Relaxed point defects in CaBaTe2 (Fd-3m)

Each is one defect in a periodic cell, named by the atoms that it adds and removes. Nearby atoms may have rearranged, and its site needn't be the most stable one. Unless it was free, the lattice is the bulk crystal's, which may come from another functional.

Te in place of one Ba atom (Ba15Ca16Te33, charge -1, atomic moments summing to 0.6 μB), loosely relaxed in r2SCAN+rVV10:
64
Lattice="0 13.3641 0 -13.3641 0 0 0 0 13.3641" pbc="T T T"
Ca -10.019 3.355 0.016
Ba -3.352 3.364 0.015
Ba -9.997 10.024 0.014
Te -10.146 0.128 0.108
Te -13.249 3.214 0.105
Te -3.422 6.81 0.088
Te -6.552 9.947 0.09
Te -6.461 6.907 3.109
Te -13.257 0.107 3.211
Te -10.174 3.204 3.207
Te -3.423 9.939 3.192
Ca -10.026 0.013 3.325
Ba -3.358 0.018 3.342
Ca -0.002 3.337 3.324
Ba -13.346 10.006 3.34
Ba -6.712 3.473 3.441
Te -0.052 6.552 3.437
Ba -9.903 6.664 3.438
Ca -3.311 6.7 3.358
Ca -6.663 10.06 3.361
Te -6.812 13.321 3.438
Te -3.221 3.468 3.46
Te -9.897 10.155 3.457
Te -7.663 5.782 6.284
Te -3.265 6.538 6.532
Te -6.823 10.133 6.535
Te -0.078 3.426 6.558
Ca -0.147 6.646 6.646
Ba -3.422 9.942 6.649
Te -9.936 13.31 6.558
Ba -10.004 3.379 6.675
Ca -3.264 3.383 6.683
Ca -9.973 10.136 6.679
Ca -6.709 13.258 6.654
Ba -0.03 13.332 6.677
Te -3.473 0.109 6.794
Te -13.251 9.885 6.792
Te -6.404 3.11 6.899
Te -10.278 6.991 6.91
Te -6.57 0.122 9.896
Te -3.431 3.21 9.931
Ba -3.415 6.668 9.948
Te -13.247 6.791 9.891
Te -10.152 9.946 9.931
Ba -6.692 9.957 9.949
Ba -10.015 0.021 10.023
Ba -13.356 3.344 10.022
Ca -0.005 10.006 10.008
Ca -3.354 13.354 10.011
Ca -6.67 3.393 10.096
Te -9.897 3.48 10.145
Ca -9.973 6.705 10.112
Te -3.219 10.139 10.115
Te -0.118 13.239 10.135
Te -6.816 6.554 10.175
Te -0.099 10.144 13.237
Te -3.215 13.26 13.24
Te -6.804 3.458 13.317
Te -9.913 6.571 13.323
Ca -6.666 6.704 13.317
Ca -3.335 10.026 13.336
Ba -6.676 0.014 13.354
Ba -13.356 6.685 13.352
Ca -0.001 13.36 13.356

Te in place of one Ba atom (Ba15Ca16Te33, charge -3, atomic moments summing to 0.5 μB), relaxed in r2SCAN+rVV10:
64
Lattice="0 13.3641 0 -13.3641 0 0 0 0 13.3641" pbc="T T T"
Ca -10.003 3.352 -0.001
Te -3.437 6.778 0.049
Te -10.164 0.105 0.083
Te -13.25 3.193 0.079
Te -6.584 9.919 0.069
Ca -6.653 6.7 0.212
Te -13.258 0.092 3.181
Te -10.116 3.235 3.21
Te -3.462 9.89 3.179
Ca -10.015 0.025 3.33
Ca -13.326 3.334 3.325
Ca -3.318 6.645 3.323
Te -6.508 6.846 3.325
Ca -6.706 10.04 3.321
Ba -0.033 9.979 3.345
Ba -3.375 13.321 3.341
Ba -6.638 3.442 3.422
Te -3.175 3.399 3.395
Te -0.026 6.542 3.361
Ba -9.914 6.714 3.415
Te -9.954 10.175 3.401
Te -6.81 13.337 3.368
Te -2.867 6.397 6.384
Te -6.94 10.536 6.364
Te -0.03 3.377 6.534
Te -9.966 13.316 6.54
Ca -3.328 3.321 6.638
Ca -13.232 6.661 6.644
Ca -10.019 10.006 6.647
Ca -6.677 0.167 6.65
Ba -9.911 3.434 6.688
Ba -3.623 9.735 6.682
Ba -0.027 13.318 6.654
Te -3.446 0.029 6.776
Te -6.512 3.284 6.814
Te -10.125 6.822 6.798
Te -13.324 9.899 6.775
Te -6.17 7.418 7.702
Ba -3.576 6.651 9.776
Ba -6.728 9.851 9.848
Te -6.583 0.067 9.889
Te -3.456 3.167 9.882
Te -13.305 6.778 9.886
Te -10.201 9.899 9.887
Ca -6.691 3.303 9.995
Ba -0.022 3.343 9.97
Ca -10.031 6.668 9.978
Ca -0.056 9.983 9.977
Ba -10.024 13.339 9.974
Ca -3.371 13.311 9.978
Te -9.947 3.412 10.148
Te -0.127 13.232 10.121
Te -3.225 10.139 10.157
Te -6.953 6.36 10.571
Te -0.126 10.127 13.23
Te -3.231 13.231 13.228
Ba -3.365 3.338 13.321
Te -6.798 3.403 13.312
Te -9.95 6.56 13.299
Ba -0.01 6.663 13.311
Ba -10.025 9.993 13.329
Ca -3.371 9.985 13.324
Ba -6.695 13.349 13.323
Ca -0.019 13.34 13.333

Te in place of one Ca atom (Ba16Ca15Te33, charge +2), loosely relaxed in r2SCAN+rVV10:
64
Lattice="0 13.3641 0 -13.3641 0 0 0 0 13.3641" pbc="T T T"
Ca -10.003 3.364 0.001
Ba -3.399 3.386 0.012
Ca -6.692 6.673 0.009
Ba -0.009 6.669 0.011
Ba -9.975 9.962 0.012
Ca -3.381 9.985 0.021
Ba -6.688 13.354 0.011
Te -10.276 0.089 0.118
Te -13.273 3.087 0.119
Te -3.439 6.807 0.126
Te -6.558 9.925 0.126
Te -13.258 0.105 3.089
Te -10.172 3.191 3.215
Te -6.566 6.798 3.216
Te -3.459 9.905 3.224
Ba -6.699 3.345 3.367
Ca -0.023 3.371 3.382
Te -0.122 6.548 3.442
Ba -10.019 6.665 3.367
Ca -3.357 6.669 3.362
Ca -6.695 10.007 3.362
Ba -0.01 9.972 3.393
Te -6.816 13.241 3.441
Ca -9.993 13.341 3.384
Ba -3.393 13.355 3.39
Te -3.23 3.431 3.462
Te -9.933 10.134 3.462
Te -0.125 3.422 6.56
Te -3.221 6.551 6.571
Te -6.813 10.144 6.571
Te -9.943 13.238 6.561
Ba -10.019 3.344 6.686
Ca -3.362 3.341 6.695
Ba -6.69 6.674 6.693
Ca -0.009 6.675 6.691
Ca -10.024 10.002 6.695
Ba -3.364 10 6.698
Ca -6.69 13.355 6.691
Ba -0.007 13.356 6.695
Te -3.438 0.104 6.817
Te -6.572 3.202 6.817
Te -10.162 6.793 6.817
Te -13.26 9.926 6.816
Te -6.561 0.105 9.941
Te -3.459 3.212 9.929
Te -13.26 6.805 9.941
Te -10.153 9.906 9.929
Ca -3.382 0.004 9.995
Ca -6.695 3.342 10.024
Ba -0.013 3.376 9.986
Ca -10.024 6.669 10.025
Ba -3.366 6.682 10.02
Ca -13.361 9.983 9.993
Ba -6.682 9.999 10.021
Ba -9.989 13.352 9.982
Te -9.931 3.432 10.157
Te -6.814 6.551 10.165
Te -3.212 10.152 10.174
Te -0.119 13.244 10.279
Te -6.826 3.418 13.261
Te -9.945 6.54 13.261
Te -0.108 10.27 13.262
Te -3.105 13.257 13.263
Te -0.006 13.362 13.363

Te in place of one Ca atom (Ba16Ca15Te33, charge -2), loosely relaxed in r2SCAN+rVV10:
64
Lattice="0 13.3641 0 -13.3641 0 0 0 0 13.3641" pbc="T T T"
Ca -9.95 3.343 0.02
Ba -6.831 13.342 0.025
Ba -3.087 3.014 0.065
Te -13.053 3.421 0.137
Te -3.46 6.627 0.114
Te -6.61 9.845 0.096
Te -10.172 0.145 0.178
Te -1.087 13.355 1.107
Ba -0.061 10.335 3.091
Te -6.56 6.805 3.22
Te -3.5 9.87 3.184
Ca -9.905 0.051 3.347
Te -10.038 3.315 3.252
Ba -6.619 3.361 3.329
Ca -13.308 3.475 3.328
Ba -10.037 6.746 3.305
Ca -3.315 6.667 3.317
Ca -6.708 10.018 3.302
Te -9.928 10.185 3.425
Ba -3.368 13.35 3.374
Te -3.182 3.465 3.501
Te -0.114 6.727 3.457
Te -6.768 13.255 3.494
Te -12.963 0.362 3.601
Te -6.807 10.122 6.535
Te -0.096 3.503 6.611
Te -3.232 6.54 6.561
Ba -3.334 9.982 6.625
Ca -10.049 10.05 6.639
Te -9.892 13.26 6.624
Ba -10.017 3.337 6.691
Ca -3.302 3.323 6.709
Ca -13.357 6.709 6.655
Ba -6.679 6.67 6.672
Te -13.256 9.918 6.672
Ca -6.711 13.352 6.713
Ba -0.021 0.004 6.846
Te -3.491 0.086 6.781
Te -6.537 3.216 6.805
Te -10.122 6.812 6.774
Te -13.235 6.755 9.849
Te -6.625 0.084 9.895
Te -3.427 3.163 9.927
Te -10.144 9.891 9.85
Ca -3.349 13.295 9.92
Ca -6.641 3.296 10.048
Ba -3.317 6.6 10.036
Ca -10.028 6.672 10.018
Ba -6.696 10.003 10.014
Te -3.259 10.032 10.045
Ca -0.026 10.002 9.954
Ba -13.32 3.272 10.113
Te -9.853 3.455 10.14
Te -6.785 6.531 10.116
Ba -10.124 13.356 10.123
Te -0.18 13.2 10.185
Te -3.588 12.991 12.976
Te -0.138 9.949 13.059
Te -9.853 6.597 13.227
Te -6.665 3.428 13.255
Ca -6.66 6.638 13.348
Ca -3.334 9.877 13.309
Ba -10.112 10.075 13.321
Ba -13.354 6.68 13.351

Te in place of one Ca atom (Ba16Ca15Te33, charge -1, atomic moments summing to 0.6 μB), relaxed in r2SCAN+rVV10:
64
Lattice="0 13.3641 0 -13.3641 0 0 0 0 13.3641" pbc="T T T"
Ba -3.232 3.177 0.04
Ca -9.951 3.319 0.026
Ba -6.829 13.342 0.012
Te -3.47 6.678 0.105
Te -6.603 9.864 0.101
Te -10.164 0.141 0.173
Te -13.119 3.37 0.172
Te -0.991 0.361 0.835
Te -6.542 6.8 3.222
Te -3.44 9.905 3.168
Ba -13.347 10.125 3.247
Ba -3.289 0.012 3.275
Te -10.073 3.266 3.258
Ba -10.009 6.709 3.328
Ca -3.317 6.677 3.322
Ca -6.666 10.016 3.312
Ca -9.889 0.019 3.35
Ca -13.324 3.417 3.39
Ba -6.638 3.35 3.351
Te -9.88 10.155 3.445
Te -13.008 0.229 3.497
Te -3.189 3.47 3.49
Te -0.098 6.635 3.47
Te -6.725 13.248 3.472
Te -6.795 10.121 6.543
Te -0.102 3.471 6.616
Te -3.222 6.547 6.551
Ba -3.332 9.994 6.629
Te -9.889 13.242 6.606
Te -3.47 0.095 6.714
Ba -10.013 3.324 6.707
Ca -3.32 3.326 6.698
Ca -13.35 6.686 6.685
Ba -6.676 6.669 6.68
Te -13.249 9.892 6.74
Ca -10.031 10.028 6.667
Ca -6.694 13.348 6.694
Te -6.547 3.214 6.809
Te -10.12 6.793 6.795
Ba -0.008 13.343 6.806
Te -6.611 0.086 9.889
Te -3.44 3.171 9.918
Te -13.249 6.748 9.887
Te -10.158 9.878 9.884
Ca -3.354 13.31 9.868
Ca -6.663 3.3 10.038
Ba -3.335 6.62 10.012
Ca -10.034 6.661 10.029
Ba -6.708 10.001 10.014
Ca -0.034 10.012 10.014
Ba -13.344 3.265 10.087
Te -6.8 6.531 10.13
Te -3.261 10.056 10.06
Te -0.18 13.201 10.148
Ba -10.115 13.341 10.109
Te -9.881 3.442 10.159
Te -3.532 13.056 12.97
Te -9.89 6.576 13.242
Te -0.174 10.051 13.19
Te -6.724 3.437 13.261
Ca -3.354 9.884 13.304
Ba -10.106 10.075 13.342
Ca -6.685 6.652 13.352
Ba -0.001 6.709 13.351

Ba in place of one Te atom (Ba17Ca16Te31, charge +2, atomic moments summing to 0.6 μB), relaxed in r2SCAN+rVV10:
64
Lattice="0 13.3641 0 -13.3641 0 0 0 0 13.3641" pbc="T T T"
Ca 0.001 0.002 0
Ba -3.381 3.371 0.012
Ca -6.653 6.712 0.04
Ba -0.014 6.736 0.022
Ba -9.994 9.984 0.012
Ca -3.316 10.049 0.024
Ba -6.629 13.351 0.022
Te -10.095 0.173 0.174
Te -13.192 3.271 0.173
Te -3.447 6.813 0.158
Te -6.551 9.918 0.158
Ba -10.56 2.803 2.23
Te -13.078 0.288 3.236
Te -6.521 6.844 3.248
Te -3.414 9.952 3.25
Ba -3.328 0.018 3.378
Ba -6.695 3.42 3.421
Ba -9.945 6.67 3.421
Ca -3.343 6.742 3.376
Ba -13.347 10.037 3.379
Ca -6.623 10.023 3.376
Te -3.414 3.491 3.484
Te -0.042 6.524 3.484
Te -9.874 9.952 3.485
Te -6.841 13.323 3.484
Ca -0.47 3.44 3.565
Ca -9.925 12.896 3.566
Ba -10.06 3.305 6.378
Te -0.169 3.485 6.618
Te -3.212 6.581 6.586
Te -6.784 10.153 6.585
Te -9.881 13.196 6.619
Ba -13.344 0.021 6.737
Ca -6.647 0.005 6.734
Ca -3.397 3.362 6.75
Ca -13.361 6.718 6.734
Ba -6.677 6.689 6.723
Ba -3.326 10.04 6.726
Te -3.432 0.143 6.823
Te -6.589 3.22 6.814
Te -10.146 6.776 6.813
Te -13.224 9.932 6.824
Ca -10.004 9.968 6.75
Te -9.908 3.458 9.669
Te -6.553 0.137 9.95
Te -13.23 6.813 9.95
Te -3.466 3.245 9.954
Ca -6.649 3.344 9.969
Ba -0.027 3.364 10.012
Ca -10.021 6.716 9.969
Ba -3.338 6.717 10.048
Te -10.12 9.899 9.954
Ba -6.648 10.028 10.048
Ba -10.001 13.338 10.012
Ca -3.324 0.013 10.055
Ca -13.352 10.042 10.055
Te -6.811 6.554 10.194
Te -3.197 10.169 10.183
Te -0.087 13.278 10.187
Ca -9.886 3.48 12.532
Te -6.905 3.45 13.321
Te -9.916 6.461 13.321
Te -0.078 10.178 13.297
Te -3.187 13.288 13.296

Ba in place of one Te atom (Ba17Ca16Te31, charge +4), relaxed in r2SCAN+rVV10:
64
Lattice="0 13.3641 0 -13.3641 0 0 0 0 13.3641" pbc="T T T"
Ca -6.636 6.729 0.014
Ca -3.314 10.051 0.017
Te -3.434 6.814 0.158
Te -6.551 9.931 0.158
Te -10.09 0.262 0.258
Te -13.104 3.276 0.258
Ba -10.844 2.522 2.517
Te -6.599 6.766 3.242
Te -13.103 0.262 3.268
Te -3.445 9.923 3.254
Ba -6.671 3.374 3.368
Ba -9.991 6.694 3.369
Ca -3.385 6.744 3.362
Ca -6.623 9.98 3.362
Ba -0.03 9.999 3.379
Ba -3.366 13.337 3.379
Te -3.513 3.466 3.463
Ca -0.65 3.515 3.512
Te -0.051 6.506 3.464
Te -9.9 9.852 3.463
Ca -9.85 12.715 3.512
Te -6.859 13.314 3.464
Te -0.05 3.468 6.502
Te -9.897 13.315 6.502
Te -3.181 6.564 6.56
Te -6.802 10.185 6.56
Ca -6.637 0.019 6.724
Ba -9.991 3.373 6.689
Ca -3.386 3.366 6.74
Ca -13.347 6.727 6.725
Ba -6.637 6.729 6.723
Ca -10 9.979 6.74
Ba -3.326 10.04 6.734
Te -3.434 0.161 6.812
Te -6.601 3.248 6.758
Te -10.118 6.763 6.759
Te -13.205 9.931 6.812
Ba -0.006 13.359 6.767
Te -9.898 3.467 9.847
Te -6.549 0.162 9.927
Te -3.441 3.256 9.917
Te -13.204 6.817 9.926
Te -10.109 9.924 9.917
Ca -3.314 0.019 10.048
Ca -6.62 3.367 9.974
Ba -0.028 3.381 9.994
Ca -9.999 6.745 9.974
Ba -3.324 6.737 10.037
Ba -6.628 10.042 10.037
Ca -13.346 10.052 10.048
Ba -9.984 13.337 9.994
Te -6.802 6.565 10.18
Te -3.179 10.186 10.184
Te -0.061 13.304 10.191
Ca -9.847 3.518 12.71
Ba -3.366 3.382 13.332
Te -6.857 3.468 13.31
Te -9.897 6.507 13.31
Ba -9.983 9.999 13.332
Te -0.06 10.195 13.301
Te -3.171 13.305 13.302
Ca -0.027 13.338 13.333
Ba -0.005 6.772 13.355
Ba -6.593 13.359 13.356

Ba in place of one Te atom (Ba17Ca16Te31, charge +3, atomic moments summing to 0.3 μB), relaxed in r2SCAN+rVV10:
64
Lattice="0 13.3641 0 -13.3641 0 0 0 0 13.3641" pbc="T T T"
Ca -6.638 6.728 0.017
Ca -3.312 10.052 0.022
Te -10.077 0.221 0.218
Te -13.15 3.284 0.214
Te -3.433 6.82 0.151
Te -6.545 9.934 0.151
Ba -10.869 2.506 2.469
Te -6.557 6.808 3.232
Te -13.13 0.235 3.278
Te -3.43 9.934 3.253
Ba -6.79 3.396 3.389
Ba -9.968 6.58 3.391
Ca -3.381 6.743 3.363
Ca -6.622 9.984 3.363
Ba -0.008 10.003 3.384
Ba -3.362 13.357 3.384
Te -3.538 3.471 3.471
Ca -0.656 3.532 3.527
Te -0.066 6.528 3.466
Te -9.894 9.832 3.471
Ca -9.832 12.715 3.527
Te -6.835 13.298 3.467
Te -0.075 3.469 6.523
Te -9.895 13.29 6.525
Ba -9.976 3.388 6.558
Te -3.186 6.569 6.568
Te -6.796 10.179 6.568
Ca -6.636 0.022 6.725
Ca -3.386 3.362 6.741
Ca -13.343 6.728 6.724
Ba -6.647 6.717 6.713
Ca -10.002 9.979 6.741
Ba -3.327 10.037 6.728
Ba 0.001 0.002 6.763
Te -3.43 0.15 6.821
Te -6.563 3.243 6.8
Te -10.122 6.801 6.801
Te -13.214 9.935 6.821
Te -9.891 3.476 9.809
Te -6.542 0.155 9.929
Te -3.43 3.253 9.933
Te -13.21 6.823 9.929
Te -10.112 9.937 9.933
Ca -6.622 3.366 9.976
Ba -0.007 3.385 9.996
Ca -10 6.744 9.977
Ba -3.324 6.728 10.037
Ba -6.636 10.041 10.037
Ba -9.979 13.359 9.997
Ca -3.31 0.021 10.053
Ca -13.343 10.054 10.052
Te -6.795 6.571 10.177
Te -3.182 10.182 10.183
Te -0.061 13.303 10.191
Ca -9.836 3.527 12.688
Te -6.845 3.468 13.292
Te -9.899 6.518 13.294
Te -0.063 10.194 13.302
Te -3.17 13.301 13.302
Ca -0.019 13.345 13.339
Ba -6.598 0.001 13.363
Ba -3.368 3.383 13.355
Ba -0.001 6.765 13.362
Ba -9.981 9.999 13.355

Ba in place of one Te atom (Ba17Ca16Te31, charge +1, atomic moments summing to 0.9 μB), relaxed in r2SCAN+rVV10:
64
Lattice="0 13.3641 0 -13.3641 0 0 0 0 13.3641" pbc="T T T"
Ca -13.334 0.035 0.02
Ba -3.41 3.372 0.019
Ca -6.661 6.678 0.037
Ba -0.013 6.733 0.015
Ba -9.983 10.01 0.032
Ca -3.304 10.049 0.025
Ba -6.617 13.349 0.042
Te -13.27 3.263 0.104
Te -3.452 6.818 0.142
Te -6.539 9.892 0.149
Te -10.095 0.279 0.221
Ba -10.742 3.222 2.318
Te -6.533 6.767 3.23
Te -3.378 9.904 3.248
Te -13.025 0.35 3.264
Ba -6.843 3.279 3.394
Ca -3.363 6.705 3.364
Ca -6.592 9.967 3.376
Ba -13.312 10.054 3.37
Ba -3.284 13.358 3.372
Te -3.511 3.464 3.498
Te -0.048 6.512 3.463
Ba -9.958 6.798 3.473
Te -9.843 10.084 3.497
Ca -9.79 13.115 3.51
Te -6.678 13.172 3.495
Ca -0.554 3.429 3.621
Ba -10.106 3.286 6.285
Te -3.227 6.58 6.574
Te -6.77 10.091 6.595
Te -9.86 13.177 6.633
Ca -3.434 3.355 6.747
Te -0.226 3.477 6.652
Ba -6.7 6.623 6.7
Ca -0.002 6.697 6.719
Ba -3.323 10.033 6.725
Ca -6.636 13.326 6.725
Ba -13.321 0.022 6.752
Te -3.417 0.133 6.833
Te -6.621 3.173 6.811
Te -10.161 6.776 6.849
Te -13.211 9.924 6.821
Ca -9.986 9.977 6.751
Te -9.901 3.46 9.644
Te -6.534 0.121 9.95
Te -13.226 6.831 9.933
Te -3.475 3.25 9.955
Ca -6.658 3.339 9.96
Ba -0.033 3.37 9.997
Ca -10.013 6.691 9.994
Ba -3.339 6.718 10.035
Te -10.111 9.889 9.971
Ba -6.635 10.015 10.043
Ba -9.987 13.334 10.016
Ca -3.304 0.027 10.056
Ca -13.336 10.056 10.053
Te -6.811 6.55 10.184
Te -3.182 10.174 10.179
Te -0.069 13.281 10.189
Ca -9.876 3.361 12.542
Te -6.868 3.444 13.259
Te -0.064 10.189 13.293
Te -3.17 13.281 13.288
Te -9.921 6.411 13.356

Ba in place of one Te atom (Ba17Ca16Te31, charge -1, atomic moments summing to 0.3 μB), loosely relaxed in r2SCAN+rVV10:
64
Lattice="0 13.3641 0 -13.3641 0 0 0 0 13.3641" pbc="T T T"
Ca -13.339 0.027 0.014
Ba -6.634 0.018 0.03
Ba -3.319 3.379 0.002
Ba -13.349 6.725 0.015
Ca -6.648 6.691 0.003
Ba -9.99 10.038 0.035
Ca -3.309 10.052 0.013
Te -13.22 3.275 0.143
Te -3.434 6.837 0.125
Te -6.534 9.919 0.131
Te -10.102 0.25 0.235
Ba -10.909 3.026 2.552
Te -6.548 6.787 3.202
Te -3.408 9.925 3.23
Te -13.125 0.241 3.262
Ba -6.915 3.277 3.284
Ca -3.386 6.719 3.342
Ba -3.294 0.016 3.372
Ba -9.992 6.63 3.377
Ba -13.322 10.032 3.372
Ca -6.621 9.965 3.355
Te -3.55 3.476 3.475
Te -0.123 6.549 3.469
Te -9.861 9.981 3.502
Ca -9.817 12.998 3.531
Te -6.703 13.166 3.486
Ca -0.606 3.474 3.594
Ba -10.054 3.298 6.503
Te -0.202 3.477 6.65
Te -3.226 6.588 6.561
Te -6.773 10.112 6.581
Ba -13.325 0.027 6.724
Ca -3.408 3.355 6.724
Ba -6.708 6.635 6.658
Ca -13.359 6.7 6.711
Ca -9.999 9.971 6.741
Ba -3.319 10.039 6.7
Te -9.872 13.17 6.651
Ca -6.648 13.345 6.712
Te -3.426 0.133 6.83
Te -6.577 3.185 6.779
Te -10.159 6.799 6.821
Te -13.222 9.922 6.828
Te -6.528 0.118 9.935
Te -3.429 3.241 9.918
Te -9.873 3.48 9.856
Te -13.226 6.829 9.929
Ca -3.309 0.023 10.049
Ca -6.629 3.345 9.954
Ba -13.34 3.367 10.026
Ca -10.006 6.714 9.985
Ba -3.325 6.704 10.024
Te -10.12 9.92 9.955
Ba -6.651 10.027 10.032
Ba -9.99 0.016 10.06
Te -6.785 6.576 10.143
Ca -13.341 10.047 10.051
Te -3.187 10.171 10.165
Te -0.082 13.267 10.186
Ca -9.751 3.453 12.817
Te -6.684 3.467 13.148
Te -9.891 6.549 13.25
Te -0.083 10.188 13.28
Te -3.175 13.274 13.276

Ca in place of one Te atom (Ba16Ca17Te31, charge +2), loosely relaxed in r2SCAN+rVV10:
64
Lattice="0 13.3641 0 -13.3641 0 0 0 0 13.3641" pbc="T T T"
Ca -13.361 0.004 0.001
Ba -6.59 0.015 0.009
Ba -3.301 3.389 0.007
Ba -13.351 6.775 0.01
Ba -9.975 10.065 0.006
Ca -3.308 10.057 0.023
Te -3.421 6.831 0.134
Te -6.533 9.944 0.132
Te -10.067 0.263 0.258
Te -13.103 3.297 0.257
Ca -11.03 2.337 2.323
Te -6.603 6.761 3.198
Te -13.098 0.267 3.297
Ba -6.876 3.32 3.307
Ba -10.044 6.49 3.308
Te -3.428 9.938 3.251
Ba -3.3 0.006 3.39
Ca -3.407 6.739 3.354
Ca -6.627 9.958 3.352
Ba -13.36 10.065 3.39
Te -3.49 3.471 3.478
Te -0.151 6.636 3.481
Te -9.896 9.878 3.477
Te -6.729 13.215 3.481
Ca -0.522 3.59 3.591
Ca -9.774 12.845 3.589
Ba -10.057 3.309 6.477
Te -0.162 3.481 6.635
Te -3.23 6.568 6.566
Te -6.8 10.137 6.564
Te -9.883 13.203 6.635
Ca -3.414 3.354 6.739
Ba -6.691 6.675 6.668
Ca -0.013 6.727 6.725
Ca -10.013 9.951 6.738
Ba -3.337 10.029 6.724
Ca -6.637 13.353 6.724
Ba -13.355 0.01 6.775
Te -3.427 0.134 6.834
Te -6.611 3.211 6.751
Te -10.155 6.754 6.751
Te -13.232 9.938 6.833
Te -6.53 0.142 9.933
Te -3.424 3.251 9.937
Ca -6.623 3.361 9.947
Te -9.886 3.48 9.866
Ca -10.005 6.742 9.947
Te -13.224 6.835 9.936
Te -10.114 9.941 9.936
Ba -3.329 6.725 10.028
Ba -6.639 10.037 10.027
Ba -9.974 0.012 10.059
Ca -3.306 0.024 10.057
Ba -13.353 3.39 10.059
Te -6.789 6.576 10.128
Ca -13.341 10.059 10.057
Te -3.182 10.182 10.183
Te -0.062 13.302 10.205
Ca -9.77 3.594 12.828
Te -6.728 3.485 13.203
Te -9.88 6.636 13.202
Ca -6.632 6.733 13.343
Te -0.063 10.205 13.302
Te -3.159 13.302 13.302

Ca in place of one Te atom (Ba16Ca17Te31, charge +4), loosely relaxed in r2SCAN+rVV10:
64
Lattice="0 13.3641 0 -13.3641 0 0 0 0 13.3641" pbc="T T T"
Ca -6.624 6.741 -0.001
Ca -3.311 10.055 0.021
Te -3.423 6.827 0.153
Te -6.539 9.944 0.152
Te -10.045 0.262 0.252
Te -13.106 3.321 0.252
Ca -11.231 2.139 2.127
Te -6.612 6.754 3.228
Te -13.108 0.26 3.316
Ba -6.723 3.351 3.349
Te -3.434 9.93 3.256
Ba -10.012 6.646 3.351
Ca -3.399 6.749 3.362
Ca -6.615 9.967 3.362
Ba -0.019 10.026 3.395
Ba -3.341 13.346 3.393
Te -3.501 3.466 3.466
Te -0.083 6.57 3.477
Te -9.897 9.867 3.467
Te -6.795 13.28 3.475
Ca -0.612 3.581 3.58
Ca -9.784 12.759 3.577
Ba -10.009 3.355 6.634
Te -0.082 3.48 6.568
Te -3.198 6.564 6.562
Te -6.799 10.165 6.563
Te -9.885 13.282 6.567
Ca -6.627 0.003 6.733
Ca -3.4 3.364 6.747
Ca -13.36 6.738 6.735
Ba -6.654 6.71 6.706
Ca -9.999 9.965 6.747
Ba -3.327 10.037 6.738
Te -3.425 0.156 6.823
Te -6.611 3.232 6.752
Te -10.131 6.754 6.752
Te -13.208 9.94 6.824
Ba -0.003 13.362 6.799
Te -6.539 0.158 9.934
Te -3.431 3.258 9.928
Te -9.895 3.47 9.863
Te -13.206 6.826 9.935
Te -10.106 9.934 9.929
Ca -6.612 3.367 9.963
Ba -0.018 3.398 10.024
Ba -3.324 6.74 10.035
Ca -9.998 6.753 9.962
Ba -6.623 10.04 10.033
Ba -9.968 13.35 10.023
Ca -3.311 0.023 10.052
Ca -13.342 10.054 10.052
Te -6.798 6.568 10.161
Te -3.174 10.191 10.189
Te -0.052 13.312 10.199
Ca -9.776 3.589 12.752
Ba -3.34 3.396 13.345
Te -6.79 3.483 13.278
Te -9.883 6.577 13.279
Ba -9.969 10.029 13.346
Te -0.051 10.204 13.311
Te -3.162 13.314 13.31
Ca -0.06 13.308 13.303
Ba -6.56 0.005 13.361
Ba 0.001 6.803 13.361

Ca in place of one Te atom (Ba16Ca17Te31, charge +3, atomic moments summing to 0.2 μB), relaxed in r2SCAN+rVV10:
64
Lattice="0 13.3641 0 -13.3641 0 0 0 0 13.3641" pbc="T T T"
Ba -6.561 0.012 0.006
Ba -13.353 6.805 0.006
Ca -3.307 10.057 0.022
Te -3.42 6.831 0.141
Te -6.534 9.945 0.142
Te -10.046 0.284 0.279
Te -13.083 3.32 0.28
Ca -11.119 2.247 2.237
Te -6.61 6.754 3.211
Te -3.429 9.936 3.25
Te -13.081 0.286 3.316
Ba -6.812 3.325 3.317
Ba -10.04 6.553 3.317
Ba -3.325 0 3.393
Ca -3.408 6.743 3.356
Ca -6.622 9.957 3.356
Ba -0.002 10.04 3.394
Te -3.516 3.469 3.47
Te -0.125 6.606 3.48
Te -9.896 9.849 3.471
Te -6.759 13.239 3.481
Ca -0.592 3.593 3.592
Ca -9.773 12.774 3.592
Ba -10.047 3.319 6.543
Te -0.131 3.482 6.604
Te -3.214 6.564 6.561
Te -6.8 10.151 6.561
Te -9.883 13.235 6.604
Te -6.616 3.217 6.747
Ca -3.411 3.358 6.741
Te -10.147 6.75 6.747
Ba -6.672 6.693 6.688
Ca -0.008 6.734 6.731
Ca -10.007 9.955 6.741
Ba -3.335 10.031 6.728
Ca -6.631 13.357 6.731
Ba -13.356 0.009 6.802
Te -3.423 0.143 6.83
Te -13.222 9.942 6.83
Te -9.891 3.474 9.84
Te -6.532 0.148 9.936
Te -3.425 3.253 9.933
Te -13.217 6.834 9.936
Te -10.113 9.941 9.934
Ba -9.97 0.004 10.034
Ba -13.362 3.396 10.034
Ca -6.619 3.362 9.95
Ca -10.004 6.746 9.95
Ba -3.331 6.73 10.028
Ba -6.635 10.035 10.028
Ca -3.307 0.025 10.055
Te -6.799 6.566 10.149
Ca -13.34 10.059 10.056
Te -3.177 10.188 10.187
Te -0.056 13.311 10.214
Ca -9.768 3.597 12.762
Te -6.758 3.486 13.233
Te -9.88 6.608 13.233
Te -0.054 10.217 13.308
Te -3.148 13.311 13.307
Ca -0.022 13.344 13.339
Ba -3.326 3.396 13.362
Ca -6.627 6.738 13.352
Ba -9.969 10.039 13.362
